Relaxed structures from a DFT study of C substituting for Si at the Σ11 (113)[1-10] symmetric tilt grain boundary in fluorite CoSi2

They can include metastable forms and reference structures, such as a clean host or a free molecule. Learned potentials proposed many of the starting structures, and made any amorphous part.

A slab (CCo60Si119, net moment 1.2 μB), relaxed in r2SCAN with the first 26 atoms held:
180
Lattice="9.3966 6.233 0 -5.638 6.233 0 0 0 36.9" pbc="T T F"
Si 1.898 6.158 16.86
Si 3.777 12.391 16.86
Si -1.894 6.297 16.988
Si 5.623 6.297 16.988
Co -0.006 2.196 17.152
Co 1.874 8.429 17.152
Si -3.769 4.502 17.34
Si 3.748 4.502 17.34
Si -0.004 4.662 17.339
Si 1.875 10.895 17.339
Co -3.834 6.801 18.39
Co 3.683 6.801 18.39
Co 0.057 6.857 18.439
Co 7.574 6.857 18.439
Si -1.757 2.994 18.504
Si 1.75 2.966 18.503
Si 0.123 9.226 18.504
Si 3.63 9.199 18.503
Si -3.775 4.689 19.567
Si 3.742 4.689 19.567
Si 0.009 4.753 19.599
Si 1.889 10.986 19.599
Si -1.894 6.41 19.857
Si 5.624 6.41 19.857
Si 0.006 0.122 19.954
Si 1.886 6.355 19.954
Si 1.839 9.474 6.504
Si 0.956 3.487 6.557
Co 0.137 5.536 6.878
Co 7.502 5.491 6.864
Si 7.541 7.721 7.319
Si 0.072 7.84 7.278
Si 3.654 7.962 7.281
C 1.879 2.244 7.667
Si -1.789 6.11 7.925
Si 1.957 6.148 8.014
Si 5.676 6.109 7.989
Si 3.723 12.28 7.998
Co 0.111 2.127 8.249
Co -2.028 8.401 8.196
Co 5.623 8.376 8.285
Si -3.781 4.414 8.634
Co 1.865 8.387 8.591
Si -0.016 4.448 8.821
Si 3.746 4.443 8.793
Si 1.884 10.639 8.824
Si -1.865 2.725 9.517
Si 1.876 2.744 9.638
Si -0.095 8.95 9.573
Si 3.799 8.971 9.634
Co -1.919 5.004 9.914
Co 1.874 4.973 10.015
Co 5.603 4.999 9.956
Co 3.784 11.236 9.999
Si -1.901 7.274 10.308
Si 5.636 7.284 10.346
Si 0.003 1.036 10.35
Si 1.872 7.213 10.48
Si -0.035 5.579 11.148
Si 7.507 5.584 11.134
Si -3.752 5.555 11.176
Si 3.756 5.569 11.196
Co 7.523 7.845 11.549
Co 1.884 1.593 11.569
Co -0.056 7.83 11.587
Co 3.78 7.823 11.626
Si -1.894 3.879 11.953
Si 1.883 3.869 12.013
Si 5.616 3.871 11.98
Si 3.775 10.097 11.992
Si -0.004 2.16 12.787
Si -1.9 8.391 12.824
Si 1.859 8.393 12.793
Si 5.659 8.394 12.813
Co -0.015 4.466 13.128
Co 1.874 10.699 13.119
Co -3.753 4.448 13.188
Co 3.753 4.447 13.197
Si -3.768 6.718 13.595
Si -0.009 6.721 13.609
Si 3.753 6.713 13.627
Si 7.523 6.726 13.583
Si 3.748 11.262 14.342
Si -1.879 5.028 14.354
Si 1.859 5.029 14.353
Si 5.644 5.027 14.351
Co -0.004 1.047 14.869
Co -1.887 7.263 14.882
Co 1.867 7.283 14.873
Co 5.646 7.262 14.876
Si 3.76 3.309 15.144
Si -0.011 3.352 15.065
Si 5.644 9.542 15.139
Si 1.869 9.589 15.064
Si 3.827 7.828 16.05
Si 1.942 1.593 16.055
Si 7.441 7.847 16.07
Si -0.084 7.85 16.073
Co -1.856 3.928 16.403
Co 1.845 3.878 16.386
Co 5.661 3.929 16.401
Co 3.725 10.112 16.381
Co 1.869 4.016 20.518
Co -1.877 4.078 20.5
Co 5.641 4.078 20.499
Co 3.748 10.249 20.518
Si 1.878 1.738 20.758
Si -0.006 7.999 20.758
Si 3.758 7.971 20.759
Si 7.511 8 20.757
Si -0.013 3.453 21.746
Si 3.764 3.459 21.745
Si 1.867 9.686 21.746
Si 5.643 9.692 21.745
Co -0.004 1.18 21.95
Co -1.882 7.415 21.93
Co 1.876 7.413 21.95
Co 5.636 7.415 21.931
Si -1.888 5.171 22.521
Si 1.877 5.164 22.509
Si 5.63 5.171 22.52
Si 3.756 11.397 22.509
Si -3.758 6.849 23.203
Si 3.76 6.849 23.203
Si -0.007 6.862 23.221
Si 7.511 6.861 23.221
Co -3.765 4.593 23.724
Co -0.001 4.602 23.704
Co 3.752 4.593 23.724
Co 1.878 10.835 23.704
Si -0.01 2.302 24.013
Si -1.891 8.521 24.03
Si 1.869 8.535 24.013
Si 5.626 8.521 24.03
Si -1.874 4.028 24.89
Si 1.869 4.01 24.887
Si 5.643 4.028 24.89
Si 3.748 10.242 24.887
Co 1.843 1.705 25.224
Co 3.723 7.938 25.224
Co 0.012 7.976 25.238
Co 7.529 7.976 25.238
Si -3.77 5.705 25.711
Si 0.033 5.729 25.675
Si 3.747 5.705 25.711
Si 7.55 5.729 25.675
Si -1.886 7.408 26.418
Si 5.631 7.408 26.418
Si -0.024 1.167 26.505
Si 1.855 7.4 26.505
Co 1.842 5.126 26.947
Co -1.815 5.177 26.904
Co 5.702 5.177 26.904
Co 3.721 11.359 26.946
Si 1.808 2.824 27.175
Si -1.876 2.875 27.232
Si 0.004 9.108 27.232
Si 3.688 9.057 27.175
Si -3.681 4.613 28.012
Si 3.836 4.613 28.012
Si -0.068 4.551 28.167
Si 1.812 10.784 28.167
Co -1.944 8.6 28.337
Co 5.573 8.599 28.337
Co -0.043 2.299 28.575
Co 1.837 8.532 28.575
Si 0.01 0.061 28.933
Si -1.862 6.331 28.938
Si 1.89 6.294 28.933
Si 5.655 6.331 28.938
Co 1.912 3.968 29.23
Co 3.792 10.2 29.229
Si 1.911 1.695 29.65
Si -0.124 8.047 29.569
Si 7.393 8.047 29.57
Si 3.79 7.928 29.65
Co -3.761 5.688 29.964
Co 3.756 5.688 29.964
Si 3.923 3.505 30.415
Si 5.801 9.738 30.415

A slab (CCo60Si119), relaxed in r2SCAN with the first 26 atoms held:
180
Lattice="9.3966 6.233 0 -5.638 6.233 0 0 0 36.9" pbc="T T F"
Si 1.898 6.158 16.86
Si 3.777 12.391 16.86
Si -1.894 6.297 16.988
Si 5.623 6.297 16.988
Co -0.006 2.196 17.152
Co 1.874 8.429 17.152
Si -3.769 4.502 17.34
Si 3.748 4.502 17.34
Si -0.004 4.662 17.339
Si 1.875 10.895 17.339
Co -3.834 6.801 18.39
Co 3.683 6.801 18.39
Co 0.057 6.857 18.439
Co 7.574 6.857 18.439
Si -1.757 2.994 18.504
Si 1.75 2.966 18.503
Si 0.123 9.226 18.504
Si 3.63 9.199 18.503
Si -3.775 4.689 19.567
Si 3.742 4.689 19.567
Si 0.009 4.753 19.599
Si 1.889 10.986 19.599
Si -1.894 6.41 19.857
Si 5.624 6.41 19.857
Si 0.006 0.122 19.954
Si 1.886 6.355 19.954
Si 1.632 9.67 6.525
Si -0.272 3.392 6.571
Co -0.08 5.748 6.842
Si -0.052 8.074 7.223
Si 1.527 1.91 7.253
Si 3.366 8.126 7.275
Si 7.475 7.872 7.365
Co 7.543 5.247 7.839
Si 5.462 6.074 7.886
Si 0.05 0.26 7.986
Si -1.958 6.086 7.978
Si 1.774 6.541 7.985
Co -2.088 8.325 8.274
Co 5.389 8.287 8.276
Si -3.771 4.387 8.664
Si 3.772 4.432 8.654
Si 0.108 4.68 8.731
Co -0.242 2.502 8.791
Co 1.623 9.082 8.753
C 2.051 10.736 9.497
Si -2.253 2.666 9.625
Si 1.847 2.849 9.617
Si -0.376 8.87 9.629
Si 3.723 9.007 9.644
Co 3.799 11.316 9.832
Co 5.84 4.819 9.851
Co -1.839 4.877 9.936
Co 1.984 5.191 9.859
Si -1.97 7.18 10.349
Si 5.585 7.157 10.341
Si 1.829 7.397 10.417
Si 0.006 1.038 10.48
Si 3.853 5.53 11.116
Si -3.746 5.556 11.14
Si 0.025 5.587 11.131
Si 7.567 5.573 11.186
Co 1.878 1.624 11.6
Co -0.096 7.816 11.596
Co 3.765 7.808 11.586
Co 7.451 7.791 11.593
Si 1.905 3.936 11.919
Si -1.894 3.845 12.002
Si 5.624 3.851 11.997
Si 3.799 10.111 11.964
Si -0.032 2.154 12.809
Si -1.914 8.405 12.844
Si 1.849 8.373 12.8
Si 5.617 8.394 12.832
Co 0.009 4.455 13.104
Co 3.769 4.472 13.15
Co 1.895 10.682 13.113
Co -3.761 4.467 13.161
Si -3.769 6.727 13.612
Si -0.009 6.707 13.611
Si 3.743 6.724 13.613
Si 7.515 6.709 13.639
Si -1.873 5.028 14.349
Si 1.874 5.027 14.333
Si 5.65 5.025 14.352
Si 3.752 11.26 14.354
Co -0.01 1.046 14.874
Co -1.882 7.266 14.884
Co 1.86 7.277 14.873
Co 5.633 7.265 14.88
Si 3.762 3.326 15.125
Si -0.007 3.358 15.062
Si 1.874 9.586 15.065
Si 5.641 9.554 15.13
Si 1.945 1.595 16.057
Si 3.82 7.827 16.051
Si -0.085 7.851 16.079
Si 7.433 7.851 16.079
Co -1.856 3.93 16.394
Co 1.848 3.881 16.378
Co 5.66 3.929 16.396
Co 3.726 10.109 16.385
Co 1.869 4.015 20.517
Co -1.877 4.079 20.498
Co 5.64 4.078 20.498
Co 3.748 10.248 20.517
Si 1.878 1.737 20.759
Si -0.006 7.999 20.757
Si 3.758 7.97 20.758
Si 7.511 7.999 20.757
Si -0.013 3.453 21.745
Si 3.764 3.459 21.744
Si 1.866 9.686 21.745
Si 5.643 9.692 21.744
Co -1.882 7.415 21.931
Co 1.875 7.413 21.95
Co 5.635 7.415 21.93
Co -0.004 1.18 21.95
Si -1.888 5.171 22.52
Si 1.876 5.164 22.509
Si 5.629 5.171 22.52
Si 3.755 11.396 22.509
Si -3.758 6.849 23.203
Si 3.759 6.849 23.203
Si -0.007 6.861 23.22
Si 7.51 6.861 23.22
Co -3.765 4.594 23.724
Co -0.002 4.601 23.703
Co 3.752 4.593 23.724
Co 1.877 10.834 23.703
Si -0.011 2.301 24.013
Si -1.892 8.521 24.029
Si 1.869 8.535 24.013
Si 5.625 8.521 24.029
Si -1.875 4.027 24.89
Si 1.868 4.009 24.886
Si 5.642 4.027 24.89
Si 3.747 10.242 24.886
Co 1.843 1.705 25.225
Co 3.722 7.938 25.225
Co 0.011 7.976 25.238
Co 7.528 7.976 25.238
Si -3.771 5.705 25.711
Si 0.032 5.728 25.674
Si 3.746 5.705 25.711
Si 7.55 5.728 25.674
Si -1.887 7.407 26.418
Si 5.631 7.407 26.418
Si -0.025 1.166 26.504
Si 1.854 7.399 26.504
Co 1.841 5.125 26.945
Co -1.816 5.177 26.904
Co 5.702 5.177 26.904
Co 3.72 11.358 26.945
Si 1.807 2.824 27.176
Si -1.876 2.875 27.232
Si 0.003 9.108 27.232
Si 3.686 9.057 27.176
Si -3.682 4.614 28.015
Si 3.835 4.614 28.015
Si -0.068 4.55 28.167
Si 1.811 10.783 28.167
Co -1.945 8.599 28.337
Co 5.572 8.599 28.337
Co -0.044 2.297 28.574
Co 1.836 8.53 28.575
Si 0.011 0.059 28.933
Si -1.863 6.331 28.939
Si 1.891 6.292 28.932
Si 5.655 6.332 28.939
Co 1.912 3.968 29.231
Co 3.791 10.201 29.231
Si -0.124 8.045 29.567
Si 7.393 8.045 29.567
Si 1.911 1.696 29.654
Si 3.791 7.929 29.654
Co -3.761 5.688 29.97
Co 3.756 5.688 29.969
Si 3.922 3.504 30.416
Si 5.801 9.737 30.416

A slab (CCo60Si119), relaxed in r2SCAN with the first 26 atoms held:
180
Lattice="9.3966 6.233 0 -5.638 6.233 0 0 0 36.9" pbc="T T F"
Si 1.898 6.158 16.86
Si 3.777 12.391 16.86
Si -1.894 6.297 16.988
Si 5.623 6.297 16.988
Co -0.006 2.196 17.152
Co 1.874 8.429 17.152
Si -3.769 4.502 17.34
Si 3.748 4.502 17.34
Si -0.004 4.662 17.339
Si 1.875 10.895 17.339
Co -3.834 6.801 18.39
Co 3.683 6.801 18.39
Co 0.057 6.857 18.439
Co 7.574 6.857 18.439
Si -1.757 2.994 18.504
Si 1.75 2.966 18.503
Si 0.123 9.226 18.504
Si 3.63 9.199 18.503
Si -3.775 4.689 19.567
Si 3.742 4.689 19.567
Si 0.009 4.753 19.599
Si 1.889 10.986 19.599
Si -1.894 6.41 19.857
Si 5.624 6.41 19.857
Si 0.006 0.122 19.954
Si 1.886 6.355 19.954
Si 1.806 9.554 6.446
Si -0.752 3.73 6.704
Co 7.508 5.555 6.858
Si 7.543 7.803 7.234
Si 0.078 8.002 7.172
Si 3.696 8.166 7.241
Co -0.663 5.819 7.412
Si -2.795 6.187 7.782
C 1.919 1.633 7.906
Si 5.618 6.06 7.971
Si 3.701 12.283 8.01
Si 1.567 6.208 8.112
Co 0.182 2.108 8.264
Co -1.896 8.279 8.287
Co 5.615 8.366 8.292
Co 1.894 8.378 8.508
Si 3.775 4.355 8.688
Si -3.91 4.332 8.772
Si 1.842 10.646 8.811
Si 0.051 4.328 8.903
Si -1.879 2.683 9.529
Si 1.954 2.706 9.61
Si -0.038 8.952 9.607
Si 3.749 8.938 9.666
Co -1.916 5.044 9.766
Co 1.918 4.944 9.944
Co 5.58 4.985 9.976
Co 3.722 11.227 10.018
Si 5.621 7.26 10.343
Si -0.008 1.019 10.388
Si -1.857 7.255 10.393
Si 1.891 7.231 10.46
Si -3.757 5.565 11.14
Si -0.021 5.568 11.129
Si 3.746 5.561 11.188
Si 7.47 5.582 11.158
Co 1.884 1.593 11.58
Co -0.018 7.807 11.611
Co 3.78 7.814 11.642
Co 7.509 7.857 11.55
Si -1.898 3.906 11.89
Si 1.89 3.865 11.995
Si 5.62 3.858 11.991
Si 3.756 10.092 12.005
Si -0.009 2.158 12.786
Si -1.887 8.386 12.825
Si 1.871 8.391 12.812
Si 5.653 8.394 12.815
Co -3.743 4.457 13.148
Co -0.022 4.467 13.099
Co 1.867 10.697 13.141
Co 3.748 4.442 13.195
Si -3.767 6.719 13.603
Si -0.003 6.715 13.627
Si 3.756 6.705 13.636
Si 7.521 6.729 13.585
Si -1.876 5.026 14.344
Si 1.853 5.025 14.344
Si 3.755 11.264 14.336
Si 5.638 5.031 14.359
Co -0.004 1.049 14.871
Co -1.886 7.26 14.886
Co 1.871 7.274 14.88
Co 5.648 7.268 14.881
Si 3.76 3.306 15.145
Si -0.015 3.357 15.053
Si 1.868 9.584 15.074
Si 5.646 9.554 15.124
Si 1.942 1.595 16.056
Si -0.084 7.848 16.077
Si 3.828 7.83 16.053
Si 7.44 7.852 16.073
Co -1.856 3.93 16.398
Co 1.843 3.88 16.381
Co 5.659 3.928 16.403
Co 3.728 10.114 16.378
Co 1.868 4.015 20.518
Co -1.876 4.078 20.499
Co 5.641 4.078 20.499
Co 3.748 10.249 20.517
Si 1.878 1.738 20.759
Si -0.006 7.999 20.758
Si 3.758 7.971 20.759
Si 7.511 7.999 20.758
Si -0.013 3.453 21.746
Si 3.764 3.459 21.744
Si 1.866 9.686 21.745
Si 5.643 9.692 21.744
Co -1.881 7.415 21.93
Co 1.876 7.413 21.95
Co 5.636 7.415 21.93
Co -0.004 1.18 21.95
Si -1.887 5.171 22.521
Si 1.877 5.163 22.51
Si 5.63 5.171 22.52
Si 3.756 11.396 22.51
Si -3.757 6.848 23.203
Si 3.76 6.849 23.203
Si -0.007 6.861 23.221
Si 7.51 6.861 23.22
Co -3.765 4.593 23.724
Co -0.002 4.601 23.704
Co 3.753 4.593 23.724
Co 1.878 10.834 23.704
Si -0.01 2.301 24.013
Si -1.891 8.521 24.03
Si 1.869 8.534 24.013
Si 5.626 8.521 24.03
Si -1.874 4.027 24.89
Si 1.869 4.009 24.886
Si 5.643 4.027 24.89
Si 3.748 10.242 24.887
Co 1.844 1.704 25.224
Co 3.723 7.938 25.224
Co 0.011 7.976 25.238
Co 7.529 7.975 25.238
Si -3.77 5.705 25.711
Si 0.033 5.728 25.675
Si 3.747 5.705 25.711
Si 7.55 5.728 25.675
Si -1.886 7.407 26.418
Si 5.631 7.407 26.418
Si -0.024 1.166 26.504
Si 1.855 7.399 26.504
Co 1.842 5.125 26.945
Co -1.815 5.177 26.905
Co 5.702 5.177 26.905
Co 3.722 11.358 26.945
Si 1.807 2.823 27.177
Si -1.876 2.875 27.232
Si 0.004 9.108 27.232
Si 3.686 9.056 27.177
Si -3.681 4.614 28.016
Si 3.836 4.614 28.016
Si -0.067 4.549 28.166
Si 1.812 10.782 28.166
Co -1.945 8.6 28.337
Co 5.573 8.599 28.337
Co -0.043 2.296 28.575
Co 1.836 8.529 28.575
Si 0.014 0.059 28.932
Si -1.862 6.332 28.939
Si 1.893 6.292 28.932
Si 5.655 6.332 28.939
Co 1.912 3.969 29.23
Co 3.791 10.202 29.23
Si -0.125 8.046 29.568
Si 7.393 8.046 29.567
Si 1.913 1.697 29.657
Si 3.792 7.93 29.657
Co -3.759 5.688 29.97
Co 3.758 5.688 29.97
Si 3.921 3.502 30.417
Si 5.8 9.736 30.416
